Relaxed point defects in YScO2P2Zn2 (R3m)

Each is one defect in a periodic cell, named by the atoms that it adds and removes. Nearby atoms may have rearranged, and its site needn't be the most stable one. Unless it was free, the lattice is the bulk crystal's, which may come from another functional.

One interstitial H atom (HO14P14Sc7Y7Zn14, charge +1), loosely relaxed in r2SCAN:
57
Lattice="-9.5361 -3.3034 0 -7.6289 6.6068 0 -1.9072 -1.1011 -9.8735" pbc="T T T"
O -13.309 3.319 -9.119
O -9.592 -3.335 -9.017
O -7.597 -0.053 -9.032
O -15.27 -0.029 -8.968
O -11.45 0.032 -9.039
O -3.817 0.018 -9.009
O -9.528 3.266 -9.002
Y -11.447 -2.197 -8.384
Y -7.641 -2.24 -8.417
Y -17.167 1.08 -8.379
Y -13.358 1.097 -8.412
Y -9.519 1.074 -8.402
Y -5.725 1.08 -8.381
Y -11.431 4.397 -8.4
P -9.525 -1.112 -6.461
P -15.247 2.174 -6.463
P -13.338 -1.132 -6.403
P -5.721 -1.121 -6.422
P -11.433 2.194 -6.425
P -7.636 2.185 -6.391
P -9.538 5.49 -6.431
Zn -9.509 -3.303 -5.663
Zn -13.352 3.286 -5.674
Zn -5.707 3.278 -5.652
Zn -11.433 -0.01 -5.644
Zn -7.628 -0.013 -5.62
Zn -3.816 -0.026 -5.615
Zn -9.537 3.299 -5.615
Zn -9.521 5.508 -3.967
Zn -9.53 -1.111 -3.915
Zn -5.725 -1.102 -3.872
Zn -15.302 2.14 -3.923
Zn -11.455 2.215 -3.87
Zn -3.793 2.139 -3.847
Zn -7.668 2.205 -3.837
P -9.529 -3.306 -3.157
P -13.424 3.27 -3.155
P -11.431 0.007 -3.124
P -7.641 -0.004 -3.09
P -5.707 3.258 -3.115
P -3.794 -0.062 -3.012
P -9.572 3.344 -3.009
H -9.602 5.403 -1.622
Sc -11.798 4.192 -1.304
Sc -7.694 -2.185 -1.216
Sc -11.409 -2.007 -1.208
Sc -13.369 1.049 -1.179
Sc -9.511 1.104 -1.23
Sc -5.721 1.094 -1.223
Sc -7.413 4.328 -1.199
O -5.833 -1.212 -0.775
O -9.543 -1.054 -0.763
O -15.229 2.13 -0.753
O -11.559 2.142 -0.773
O -7.544 2.172 -0.766
O -3.794 2.231 -0.757
O -9.203 5.694 -0.787

One interstitial H atom (HO14P14Sc7Y7Zn14, charge -1), loosely relaxed in r2SCAN:
57
Lattice="-9.5361 -3.3034 0 -7.6289 6.6068 0 -1.9072 -1.1011 -9.8735" pbc="T T T"
O -9.491 -3.291 -9.062
O -3.852 0.025 -9.059
O -15.243 0.028 -8.998
O -11.452 0 -9.001
O -7.652 0.011 -8.972
O -13.337 3.276 -8.996
O -9.549 3.27 -9.026
Y -11.446 -2.21 -8.456
Y -7.601 -2.191 -8.453
Y -17.171 1.097 -8.445
Y -13.346 1.095 -8.424
Y -9.547 1.086 -8.432
Y -5.745 1.118 -8.442
Y -11.446 4.406 -8.438
P -13.349 -1.108 -6.473
P -9.546 -1.104 -6.457
P -5.706 -1.103 -6.459
P -15.246 2.203 -6.458
P -7.637 2.193 -6.462
P -9.536 5.492 -6.489
P -11.447 2.205 -6.426
Zn -9.531 -3.307 -5.722
Zn -3.802 0.012 -5.652
Zn -5.732 3.298 -5.662
Zn -11.457 0.002 -5.633
Zn -7.615 -0.014 -5.646
Zn -13.344 3.323 -5.623
Zn -9.529 3.294 -5.639
Zn -9.55 -1.086 -3.92
Zn -15.236 2.185 -3.924
Zn -7.645 2.164 -3.869
Zn -3.836 2.226 -3.893
Zn -9.562 5.479 -3.924
Zn -5.693 -1.1 -3.841
Zn -11.456 2.19 -3.832
P -9.544 -3.322 -3.214
P -3.78 0.032 -3.155
P -5.758 3.308 -3.161
P -11.454 -0.024 -3.105
P -7.627 -0.042 -3.13
P -13.373 3.311 -3.09
P -9.531 3.306 -3.127
Sc -7.88 -2.357 -1.224
Sc -1.664 0.952 -1.224
Sc -13.341 1.064 -1.203
Sc -9.509 1.144 -1.205
Sc -5.719 1.131 -1.18
Sc -11.467 4.432 -1.206
Sc -7.63 4.594 -1.204
O -9.52 -0.987 -0.817
O -5.507 -0.976 -0.765
O -15.182 2.103 -0.807
O -7.637 2.108 -0.775
O -11.423 2.189 -0.779
O -3.999 2.306 -0.763
O -9.626 5.441 -0.809
H -9.547 -3.299 -0.451

One interstitial H atom (HO14P14Sc7Y7Zn14, atomic moments summing to 0.7 μB), loosely relaxed in r2SCAN:
57
Lattice="-9.5361 -3.3034 0 -7.6289 6.6068 0 -1.9072 -1.1011 -9.8735" pbc="T T T"
O -13.302 3.312 -9.1
O -9.589 -3.329 -9.022
O -15.272 -0.028 -8.971
O -11.416 0.023 -9.009
O -7.588 -0.017 -9.005
O -3.815 0.014 -9.002
O -9.545 3.266 -9.003
Y -11.441 -2.197 -8.398
Y -7.641 -2.23 -8.425
Y -17.164 1.081 -8.397
Y -13.348 1.086 -8.417
Y -9.51 1.081 -8.394
Y -5.714 1.092 -8.395
Y -11.435 4.399 -8.4
P -9.521 -1.112 -6.473
P -15.246 2.175 -6.478
P -13.342 -1.13 -6.42
P -5.717 -1.118 -6.433
P -11.43 2.197 -6.424
P -7.633 2.189 -6.404
P -9.534 5.489 -6.44
Zn -9.509 -3.3 -5.662
Zn -11.436 -0.014 -5.657
Zn -13.35 3.293 -5.671
Zn -7.624 -0.012 -5.617
Zn -3.81 -0.024 -5.614
Zn -9.529 3.301 -5.611
Zn -5.708 3.278 -5.646
Zn -9.534 -1.108 -3.913
Zn -5.719 -1.106 -3.863
Zn -15.311 2.137 -3.928
Zn -11.449 2.214 -3.861
Zn -9.517 5.497 -3.948
Zn -3.809 2.137 -3.847
Zn -7.672 2.193 -3.84
P -9.529 -3.301 -3.171
P -11.445 -0.001 -3.154
P -13.433 3.254 -3.178
P -7.64 -0.015 -3.11
P -5.719 3.263 -3.125
P -3.79 -0.063 -3.037
P -9.567 3.334 -3.017
H -9.701 5.416 -1.563
Sc -7.573 -2.258 -1.221
Sc -11.41 -1.992 -1.205
Sc -13.367 1.142 -1.18
Sc -9.522 1.087 -1.204
Sc -5.706 1.092 -1.196
Sc -11.887 4.129 -1.239
Sc -7.457 4.314 -1.207
O -5.833 -1.056 -0.78
O -9.578 -1.038 -0.763
O -11.444 2.043 -0.772
O -15.285 2.1 -0.768
O -7.543 2.167 -0.759
O -3.784 2.227 -0.763
O -9.19 5.706 -0.788
